Relaxed structures: Pmc21 AlInN2(010) [wurtzite (10-10)] on R-3c Cr2O3(01-12)

3 cells of AlInN2(010) on 2 of Cr2O3(01-12), with [001] along [01-1-1]; the film is strained by +0.2% and −0.1% in the plane and +0.0% along its normal. The learned potential PET-MAD placed the film on the substrate, for up to three pairs of terminations. DFT then relaxed up to 6 Å on each side of the interface, with the rest of the substrate held and the rest of the film rigid, and the same atoms of each slab alone.

The interface (24 Al, 40 Cr, 24 In, 48 N and 60 O atoms), relaxed in r2SCAN+rVV10:
196
Lattice="0 5.364 0 -9.886 0 0 0 0 53.76" pbc="T T F"
O -8.155 1.158 7.035
O -3.212 1.158 7.035
O -9.141 3.84 7.035
O -4.198 3.84 7.035
Cr -9.729 0.255 7.453
Cr -4.786 0.255 7.453
Cr -7.568 2.937 7.454
Cr -2.624 2.937 7.454
O -5.902 1.758 8.011
O -0.959 1.758 8.011
O -6.452 4.441 8.011
O -1.509 4.441 8.011
Cr -7.38 0.574 8.825
Cr -2.437 0.574 8.825
Cr -4.975 3.255 8.824
Cr -0.032 3.255 8.824
O -8.184 2.498 9.267
O -3.241 2.498 9.267
O -9.113 5.18 9.267
O -4.17 5.18 9.267
O -6.651 0.728 10.605
O -1.708 0.728 10.605
O -5.705 3.41 10.605
O -0.762 3.41 10.605
Cr -7.416 2.636 11
Cr -2.473 2.636 11
Cr -9.884 5.317 10.999
Cr -4.941 5.317 10.999
O -8.935 1.416 11.758
O -3.992 1.416 11.758
O -8.366 4.098 11.758
O -3.422 4.098 11.758
Cr -7.415 0.296 12.461
Cr -2.472 0.296 12.461
Cr -4.943 2.978 12.461
Cr 0 2.978 12.461
O -6.654 2.116 12.873
O -1.711 2.116 12.873
O -5.703 4.798 12.873
O -0.76 4.798 12.873
O -8.175 0.311 14.267
O -3.232 0.311 14.267
O -9.126 2.993 14.267
O -4.183 2.993 14.267
Cr -7.415 2.131 14.679
Cr -2.472 2.131 14.679
Cr -4.943 4.813 14.679
Cr 0 4.813 14.679
O -5.894 1.011 15.382
O -0.951 1.011 15.382
O -6.463 3.693 15.382
O -1.52 3.693 15.382
Cr -4.943 2.573 16.086
Cr 0 2.573 16.086
Cr -7.415 5.255 16.086
Cr -2.472 5.255 16.086
O -8.175 1.712 16.497
O -3.232 1.712 16.497
O -9.126 4.394 16.497
O -4.183 4.394 16.497
O -5.703 2.588 17.892
O -0.76 2.588 17.892
O -6.654 5.27 17.892
O -1.711 5.27 17.892
Cr -7.415 1.727 18.303
Cr -2.472 1.727 18.303
Cr -4.943 4.409 18.303
Cr 0 4.409 18.303
O -8.932 0.609 19
O -3.985 0.603 19.002
O -8.361 3.294 18.99
O -3.42 3.29 18.995
Cr -9.879 2.182 19.689
Cr -4.945 2.164 19.667
Cr -2.454 4.846 19.718
Cr -7.425 4.851 19.713
O -6.644 1.297 20.12
O -1.681 1.295 20.132
O -5.71 3.988 20.088
O -0.751 3.992 20.141
O -4.117 2.176 21.419
O -9.09 2.196 21.451
O -3.183 4.846 21.529
O -8.161 4.854 21.545
Cr -7.428 1.288 21.918
Cr -4.923 4.011 21.874
Cr -2.4 1.282 21.953
Cr -9.871 4.004 21.995
O -5.872 0.181 22.613
O -6.459 2.854 22.576
O -0.946 0.177 22.776
O -1.508 2.86 22.766
Cr -4.893 1.789 23.091
Cr -9.769 1.786 23.263
Cr -7.344 4.386 23.422
Cr -2.615 4.381 23.5
O -4.276 3.502 23.623
O -3.301 0.895 23.668
O -9.017 3.526 23.713
O -8.046 0.895 23.795
N -6.566 4.314 25.438
In -6.631 1.085 25.573
N -3.017 4.338 25.614
In -3.121 1.101 25.747
In -9.784 1.116 25.802
N -9.763 4.407 26.017
Al -4.816 3.827 26.203
N -4.902 1.944 26.515
Al -8.065 3.813 26.515
Al -1.549 3.828 26.604
N -8.111 1.966 26.763
N -1.549 1.975 26.8
N -4.843 4.616 28.027
N -8.085 4.63 28.241
Al -4.869 1.129 28.289
N -1.551 4.63 28.314
Al -8.109 1.134 28.426
Al -1.552 1.131 28.461
N -6.453 1.647 29.23
N -3.246 1.647 29.211
N -9.769 1.645 29.254
In -9.747 3.824 29.307
In -6.422 3.829 29.273
In -3.255 3.833 29.274
In -9.786 1.135 31.327
In -6.491 1.135 31.327
In -3.196 1.135 31.327
N -9.786 4.317 31.407
N -6.491 4.317 31.407
N -3.196 4.317 31.407
Al -8.139 3.808 32.268
Al -4.843 3.808 32.268
Al -1.548 3.808 32.268
N -8.139 1.931 32.422
N -4.843 1.931 32.422
N -1.548 1.931 32.422
N -8.139 4.613 33.966
N -4.843 4.613 33.966
N -1.548 4.613 33.966
Al -8.139 1.126 34.119
Al -4.843 1.126 34.119
Al -1.548 1.126 34.119
N -9.786 1.635 34.981
N -6.491 1.635 34.981
N -3.196 1.635 34.981
In -9.786 3.817 35.061
In -6.491 3.817 35.061
In -3.196 3.817 35.061
In -9.786 1.135 37.09
In -6.491 1.135 37.09
In -3.196 1.135 37.09
N -9.786 4.317 37.169
N -6.491 4.317 37.169
N -3.196 4.317 37.169
Al -8.139 3.808 38.031
Al -4.843 3.808 38.031
Al -1.548 3.808 38.031
N -8.139 1.931 38.184
N -4.843 1.931 38.184
N -1.548 1.931 38.184
N -8.139 4.613 39.728
N -4.843 4.613 39.728
N -1.548 4.613 39.728
Al -8.139 1.126 39.882
Al -4.843 1.126 39.882
Al -1.548 1.126 39.882
N -9.786 1.635 40.743
N -6.491 1.635 40.743
N -3.196 1.635 40.743
In -9.786 3.817 40.823
In -6.491 3.817 40.823
In -3.196 3.817 40.823
In -9.787 1.148 42.854
In -6.492 1.148 42.854
In -3.197 1.148 42.854
N -9.787 4.328 42.919
N -6.492 4.328 42.919
N -3.196 4.328 42.919
Al -8.139 3.797 43.732
Al -4.844 3.797 43.732
Al -1.548 3.797 43.732
N -8.14 1.927 43.946
N -4.845 1.927 43.946
N -1.549 1.927 43.946
N -8.141 4.601 45.473
N -4.846 4.601 45.473
N -1.55 4.601 45.473
Al -8.138 1.115 45.711
Al -4.843 1.115 45.711
Al -1.548 1.115 45.711
In -9.788 3.623 46.334
In -6.493 3.623 46.334
In -3.198 3.623 46.334
N -9.787 1.587 46.491
N -6.492 1.587 46.491
N -3.196 1.587 46.491

The strained slab of Pmc21 AlInN2(010) [wurtzite (10-10)] alone (24 Al, 24 In and 48 N atoms), relaxed in r2SCAN+rVV10:
96
Lattice="0 5.364 0 -9.886 0 0 0 0 34.56" pbc="T T F"
N -6.652 4.074 6.867
N -3.357 4.074 6.867
N -0.061 4.074 6.867
In -6.652 0.755 6.994
In -3.357 0.755 6.994
In -0.062 0.755 6.994
Al -8.3 3.601 7.634
Al -5.004 3.601 7.634
Al -1.709 3.601 7.634
N -8.3 1.722 7.875
N -5.005 1.723 7.875
N -1.709 1.723 7.875
N -8.3 4.407 9.408
N -5.005 4.406 9.408
N -1.709 4.406 9.408
Al -8.3 0.912 9.608
Al -5.004 0.912 9.608
Al -1.709 0.912 9.608
N -6.652 1.44 10.431
N -3.357 1.44 10.431
N -0.062 1.44 10.431
In -6.652 3.625 10.49
In -3.357 3.626 10.49
In -0.061 3.626 10.49
In -6.651 0.931 12.533
In -3.356 0.931 12.533
In -0.061 0.931 12.533
N -6.651 4.113 12.613
N -3.356 4.113 12.613
N -0.061 4.113 12.613
Al -8.299 3.604 13.474
Al -5.004 3.604 13.474
Al -1.708 3.604 13.474
N -8.299 1.727 13.627
N -5.004 1.727 13.627
N -1.708 1.727 13.627
N -8.299 4.409 15.172
N -5.004 4.409 15.172
N -1.708 4.409 15.172
Al -8.299 0.922 15.325
Al -5.004 0.922 15.325
Al -1.708 0.922 15.325
N -6.651 1.431 16.186
N -3.356 1.431 16.186
N -0.061 1.431 16.186
In -6.651 3.613 16.267
In -3.356 3.613 16.267
In -0.061 3.613 16.267
In -6.651 0.931 18.295
In -3.356 0.931 18.295
In -0.061 0.931 18.295
N -6.651 4.113 18.375
N -3.356 4.113 18.375
N -0.061 4.113 18.375
Al -8.299 3.604 19.236
Al -5.004 3.604 19.236
Al -1.708 3.604 19.236
N -8.299 1.727 19.39
N -5.004 1.727 19.39
N -1.708 1.727 19.39
N -8.299 4.409 20.934
N -5.004 4.409 20.934
N -1.708 4.409 20.934
Al -8.299 0.922 21.087
Al -5.004 0.922 21.087
Al -1.708 0.922 21.087
N -6.651 1.431 21.949
N -3.356 1.431 21.949
N -0.061 1.431 21.949
In -6.651 3.613 22.029
In -3.356 3.613 22.029
In -0.061 3.613 22.029
In -6.653 0.944 24.06
In -3.357 0.944 24.06
In -0.062 0.944 24.06
N -6.652 4.124 24.125
N -3.357 4.124 24.125
N -0.061 4.124 24.125
Al -8.299 3.593 24.938
Al -5.004 3.593 24.938
Al -1.709 3.593 24.938
N -8.3 1.723 25.151
N -5.005 1.723 25.151
N -1.71 1.723 25.151
N -8.301 4.397 26.679
N -5.006 4.397 26.679
N -1.711 4.397 26.679
Al -8.299 0.911 26.916
Al -5.003 0.911 26.916
Al -1.708 0.911 26.916
In -6.654 3.419 27.54
In -3.358 3.419 27.54
In -0.063 3.419 27.54
N -6.652 1.383 27.697
N -3.357 1.383 27.697
N -0.061 1.383 27.697
